Relaxed structures from a DFT study of one In atom on free-standing monolayer h-BN with a four-atom hole (one N and its three neighbours) whose 6 rim atoms each carry one H

They can include metastable forms and reference structures, such as a clean host or a free molecule. Learned potentials proposed many of the starting structures, and made any amorphous part.

A slab (B33H6InN35, net moment 1 μB), relaxed in r2SCAN+rVV10:
75
Lattice="14.9964 0 0 -7.4982 12.9873 0 0 0 14" pbc="T T F"
H 1.267 1.401 5.09
N 1.25 2.342 5.447
H 13.69 1.3 5.451
N -1.283 2.28 5.685
B -0.017 2.952 5.732
B 2.498 2.92 5.882
N 3.727 2.166 6.061
B 12.487 2.891 6.126
N -0.009 4.348 6.132
B 3.743 0.721 6.215
B 4.984 2.884 6.205
N 2.493 4.342 6.157
B 1.247 5.071 6.189
N -2.502 12.984 6.231
B 6.244 0.718 6.254
N 6.238 2.163 6.268
N 4.99 4.327 6.296
N 12.489 4.33 6.291
B -1.265 5.06 6.26
B 3.744 5.053 6.302
N 1.241 6.5 6.307
N -1.252 10.818 6.35
H 7.942 11.282 6.267
B -2.498 11.54 6.326
N -0.005 12.984 6.31
B 8.743 0.715 6.381
N 11.266 2.147 6.378
N 8.746 2.159 6.384
B 7.492 2.881 6.354
B 10.004 2.873 6.393
N 7.49 4.324 6.415
N 9.993 4.32 6.414
B 6.24 5.046 6.424
B 11.24 5.046 6.414
N -1.258 6.493 6.358
N 3.738 6.489 6.423
B -2.508 7.21 6.434
B -0.01 7.217 6.354
B 2.49 7.213 6.406
N -2.505 8.649 6.432
N -0.01 8.655 6.39
B -1.259 9.376 6.391
B 1.238 9.375 6.433
N -6.196 10.786 6.429
N -3.734 10.805 6.393
N 1.237 10.817 6.426
B -4.978 11.524 6.405
B -0.006 11.54 6.353
N -4.953 12.949 6.388
B 8.74 5.045 6.465
N 11.241 6.485 6.486
N 2.484 8.65 6.484
B -3.753 9.367 6.462
B 2.48 11.536 6.538
N 2.488 12.98 6.496
H 1.697 0.457 6.616
B 11.235 0.713 6.623
N 6.237 6.486 6.557
N 8.737 6.489 6.556
B 4.985 7.206 6.553
B 7.485 7.215 6.633
B 9.99 7.207 6.553
N 9.992 8.647 6.568
B 3.725 9.365 6.635
B 8.737 9.369 6.601
N 4.973 8.639 6.694
N 3.709 10.804 6.699
N 7.48 8.661 6.768
B 6.209 9.352 6.934
B 4.919 11.513 7.034
N 4.896 12.947 7.018
H 13.224 0.467 7.291
N 6.094 10.737 7.307
H 6.895 11.2 7.703
In 0.423 3.454 8.91

A slab (B33H6InN35, net moment 1 μB), relaxed in r2SCAN+rVV10:
75
Lattice="14.9964 0 0 -7.4982 12.9873 0 0 0 14" pbc="T T F"
H 1.232 1.417 5.23
H 13.701 1.269 5.74
N 1.232 2.309 5.696
N -1.283 2.259 5.933
B -0.032 2.953 5.935
B 2.504 2.909 6.045
N 3.733 2.146 6.181
B 3.749 0.7 6.334
B 4.989 2.865 6.346
B 12.481 2.875 6.347
N -0.012 4.345 6.286
N 2.498 4.331 6.278
B 6.247 0.698 6.436
N 6.24 2.143 6.431
N 4.993 4.308 6.438
B 3.746 5.037 6.44
B 1.246 5.05 6.351
H 7.946 11.258 6.397
N -2.5 12.963 6.408
H 1.657 0.375 6.511
B 7.493 2.862 6.532
N 12.487 4.314 6.485
B -1.264 5.043 6.451
N 1.243 6.479 6.507
N -6.191 10.755 6.542
B -4.97 11.484 6.526
B -2.494 11.518 6.517
N -4.945 12.909 6.458
N -0.004 12.964 6.51
B 8.744 0.696 6.581
N 8.746 2.139 6.581
N 11.263 2.128 6.597
B 10.003 2.854 6.598
N 7.491 4.304 6.589
N 9.993 4.301 6.612
B 6.241 5.027 6.584
B 8.74 5.025 6.649
B 11.24 5.027 6.612
N -1.257 6.475 6.571
N 3.742 6.471 6.58
B -2.506 7.188 6.645
B -0.008 7.195 6.563
B 2.492 7.193 6.587
N -2.501 8.627 6.648
N -0.008 8.634 6.604
B -1.256 9.355 6.605
B 1.24 9.355 6.635
N -3.727 10.777 6.579
N -1.25 10.797 6.559
N 1.237 10.797 6.629
B -0.005 11.521 6.559
N 6.239 6.466 6.72
N 8.737 6.468 6.736
N 11.241 6.466 6.688
B 4.988 7.188 6.716
B 9.991 7.185 6.742
N 2.485 8.629 6.673
N 9.995 8.624 6.75
B -3.749 9.341 6.659
B 2.481 11.516 6.734
N 2.488 12.961 6.698
B 11.236 0.692 6.832
B 7.486 7.195 6.802
B 3.727 9.344 6.815
B 8.739 9.344 6.754
N 4.977 8.62 6.864
N 7.482 8.64 6.929
N 3.709 10.782 6.883
B 6.213 9.335 7.097
B 4.919 11.489 7.212
N 4.894 12.922 7.215
H 13.236 0.414 7.51
N 6.102 10.72 7.465
H 6.899 11.205 7.849
In 0.929 1.558 8.77

A slab (B33H6InN35, net moment 1 μB), relaxed in r2SCAN+rVV10:
75
Lattice="14.9964 0 0 -7.4982 12.9873 0 0 0 14" pbc="T T F"
In 14.058 1.556 5.226
H 8.112 11.231 6.143
H 1.776 0.438 6.484
N -6.085 10.745 6.522
B -4.902 11.514 6.774
N -4.878 12.946 6.776
B 8.801 9.359 6.886
N -4.958 8.644 7.114
N 7.533 8.664 7.054
N -3.691 10.805 7.097
B 3.778 0.716 7.156
N 6.278 6.491 7.245
B 5.024 7.208 7.236
B 7.529 7.218 7.179
N 5.02 8.647 7.23
B -3.708 9.367 7.162
B 6.276 9.367 7.231
B -2.463 11.54 7.244
B 6.275 5.048 7.332
N 3.774 6.489 7.286
N 8.776 6.489 7.26
B 2.525 7.211 7.326
B 10.027 7.211 7.261
N 2.519 8.65 7.324
N -2.466 8.652 7.298
B -1.221 9.378 7.336
B 3.767 9.364 7.318
N -1.219 10.82 7.345
N -2.469 12.984 7.285
B 6.271 0.719 7.401
N 3.752 2.152 7.392
N 6.27 2.163 7.404
B 5.012 2.877 7.387
N 5.022 4.324 7.37
N 7.524 4.327 7.395
B 3.775 5.05 7.366
B 8.774 5.05 7.398
N -3.723 6.494 7.394
N 1.276 6.497 7.397
B -2.473 7.215 7.384
B 0.026 7.218 7.405
N 0.027 8.657 7.364
B 1.274 9.378 7.366
N 1.269 10.821 7.416
N 3.746 10.8 7.403
N 6.209 10.777 7.45
B 0.023 11.544 7.417
N 7.521 0 7.47
H 13.36 0.396 7.503
B 8.768 0.722 7.547
B 7.522 2.885 7.452
N 2.528 4.338 7.494
N 10.022 4.331 7.544
B 1.282 5.066 7.522
B 11.269 5.06 7.539
N -1.224 6.501 7.462
B 2.513 11.541 7.464
B 4.989 11.506 7.467
N 4.964 12.932 7.546
N 10.017 -0.001 7.577
N 8.775 2.166 7.555
B 2.534 2.9 7.641
B 10.027 2.889 7.642
B -1.227 5.073 7.624
H 7.069 11.279 7.597
B 11.266 0.724 7.661
N -2.479 4.355 7.702
N 0.031 4.367 7.69
N 11.282 2.17 7.813
B 12.511 2.934 7.945
N 1.303 2.286 8.065
B 0.052 2.979 8.055
H 1.316 1.298 8.264
N -1.213 2.338 8.301
H 13.783 1.449 8.774
